Relaxed surfaces of SbScO4 (Pnc2)

Miller indices refer to the conventional cell with roughly a = 5.2 Å, b = 4.8 Å, c = 5.6 Å. A slab's termination, or an adsorbate's site, needn't be the most stable one. Unless it was free, the lattice is the bulk crystal's, which may come from another functional.

A (110) slab (48 O, 12 Sb and 12 Sc atoms), relaxed in r2SCAN+rVV10:
72
Lattice="7.0469 0 0 0 11.1758 0 0 0 25.4296" pbc="T T F"
Sb 5.35 9.564 7.354
O 6.544 5.479 7.546
O 6.78 8.24 7.481
O 6.586 11.033 7.576
Sc 0.749 4.272 8.272
O 6.345 2.675 8.42
O 1.781 0.941 8.646
O 1.645 6.241 8.719
Sb 6.817 6.906 8.844
O 5.121 3.14 9.078
O 4.81 8.93 9.148
Sb 7.007 0.841 9.203
O 2.379 3.479 9.242
O 2.1 8.93 9.194
Sc 3.474 1.704 9.298
Sc 3.284 7.323 9.308
O 5.08 0.541 9.612
O 5.073 6.269 9.553
O 0.179 4.661 10.332
O 0.091 10.505 10.534
O 0.088 7.764 10.631
O 0.304 2.017 10.809
Sc 5.214 4.546 10.832
Sc 5.075 10.038 10.875
Sb 1.538 9.222 10.968
Sb 1.648 3.555 11.07
O 3.052 2.095 11.289
O 3.094 4.892 11.299
O 2.947 7.686 11.292
O 3.017 10.53 11.275
O 5.119 6.093 12.295
O 5.105 0.474 12.397
O 5.31 8.902 12.54
O 5.412 3.383 12.607
Sb 3.208 0.745 12.734
Sb 3.221 6.333 12.696
Sc 6.752 7.252 12.672
Sc 6.724 1.664 12.757
O 1.017 8.971 12.822
O 1.119 3.314 12.889
O 1.323 6.061 13.033
O 1.31 0.505 13.134
O 3.482 2.098 14.138
O 3.377 7.683 14.141
O 3.335 10.48 14.131
O 3.411 4.942 14.154
Sb 4.781 9.142 14.359
Sb 4.89 3.634 14.461
Sc 1.354 4.45 14.554
O 6.125 7.605 14.62
Sc 1.214 10.134 14.598
O 6.34 2.176 14.799
O 6.337 4.917 14.896
O 6.25 10.249 15.097
O 1.348 6.129 15.817
O 1.355 0.681 15.877
Sc 3.145 1.735 16.122
Sc 2.954 7.292 16.131
O 4.328 3.342 16.236
Sb 6.468 6.428 16.227
O 4.05 9.067 16.188
O 1.618 3.342 16.282
O 1.308 8.728 16.351
Sb 6.659 1.318 16.586
O 4.784 0.653 16.711
O 4.648 6.529 16.783
O 0.083 8.263 17.009
Sc 5.679 9.86 17.158
O 6.695 2.652 17.949
O 6.89 5.445 17.854
O 6.931 11.067 17.884
Sb 1.078 3.976 18.076

A (110) slab (80 O, 20 Sb and 20 Sc atoms), relaxed in r2SCAN+rVV10 with the first 44 atoms held:
120
Lattice="7.0469 0 0 0 11.1758 0 0 0 32.4493" pbc="T T F"
O 1.073 3.42 12.798
O 1.073 9.008 12.798
O 1.336 0.626 13.086
O 1.336 6.214 13.086
O 3.367 5.001 14.135
O 3.367 10.589 14.135
O 3.42 2.207 14.193
O 3.42 7.795 14.193
Sb 4.821 3.688 14.47
Sc 1.298 4.559 14.47
Sb 4.821 9.276 14.47
Sc 1.298 10.147 14.47
O 6.223 2.207 14.746
O 6.223 7.795 14.746
O 6.276 5.001 14.804
O 6.276 10.589 14.804
O 1.26 0.626 15.854
O 1.26 6.214 15.854
O 1.523 3.42 16.142
O 1.523 9.008 16.142
Sb 6.429 0.894 16.225
Sc 2.905 1.765 16.225
Sb 6.429 6.482 16.225
Sc 2.905 7.353 16.225
O 4.287 3.42 16.308
O 4.287 9.008 16.308
O 4.551 0.626 16.596
O 4.551 6.214 16.596
O 6.581 5.001 17.645
O 6.581 10.589 17.645
O 6.634 2.207 17.703
O 6.634 7.795 17.703
Sb 0.989 3.688 17.98
Sc 4.512 4.559 17.98
Sb 0.989 9.276 17.98
Sc 4.512 10.147 17.98
O 2.39 2.207 18.256
O 2.444 5.001 18.314
O 2.39 7.795 18.256
O 2.444 10.589 18.314
O 4.474 0.626 19.364
O 4.474 6.214 19.364
O 4.737 3.42 19.651
O 4.737 9.008 19.651
Sb 5.334 9.623 7.394
O 6.537 5.554 7.536
O 6.764 8.299 7.51
O 6.598 11.08 7.572
Sc 0.73 4.328 8.225
O 6.33 2.737 8.393
O 1.781 1.015 8.639
O 1.649 6.302 8.711
Sb 6.825 6.957 8.863
O 5.117 3.205 9.074
Sb 7.003 0.905 9.189
O 2.39 3.568 9.198
O 2.105 8.986 9.171
O 4.812 8.991 9.194
Sc 3.48 1.768 9.288
Sc 3.29 7.37 9.321
O 5.077 0.589 9.593
O 5.076 6.33 9.563
O 0.163 4.747 10.291
O 0.094 10.577 10.543
O 0.104 7.827 10.65
O 0.302 2.106 10.763
Sc 5.199 4.617 10.845
Sb 1.556 9.303 10.94
Sc 5.07 10.101 10.915
Sb 1.656 3.661 11.01
O 3.062 2.212 11.269
O 3.075 5.027 11.293
O 2.986 7.795 11.297
O 3.02 10.622 11.275
O 5.091 0.594 12.345
O 5.125 6.189 12.321
O 5.356 3.455 12.601
O 5.338 9.005 12.628
Sb 3.221 0.873 12.73
Sc 6.717 1.756 12.706
Sb 3.236 6.465 12.728
Sc 6.737 7.366 12.702
Sb 2.574 0.877 19.722
Sc 6.12 1.778 19.748
Sb 2.589 6.461 19.719
Sc 6.14 7.343 19.743
O 0.472 3.417 19.822
O 0.455 9.043 19.848
O 0.685 0.602 20.129
O 0.719 6.182 20.104
O 2.825 2.207 21.152
O 2.79 5.034 21.174
O 2.748 7.8 21.18
O 2.736 10.615 21.157
Sb 4.154 9.249 21.44
Sb 4.254 3.715 21.509
Sc 0.74 4.513 21.534
Sc 0.612 10.205 21.605
O 5.508 7.694 21.686
O 5.706 2.239 21.799
O 5.716 4.989 21.907
O 5.647 10.335 22.159
O 0.734 0.742 22.887
O 0.733 6.177 22.857
Sc 2.52 1.782 23.129
Sc 2.33 7.356 23.162
O 0.999 3.403 23.256
O 3.705 3.398 23.278
Sb 5.854 6.492 23.26
O 3.42 9.156 23.251
O 0.693 8.792 23.376
Sb 6.032 1.369 23.586
O 4.161 0.715 23.739
O 4.029 6.603 23.81
O 6.527 8.324 24.056
Sc 5.08 9.916 24.224
O 6.093 2.712 24.939
O 6.259 5.492 24.877
O 6.32 11.142 24.913
Sb 0.476 4.035 25.055
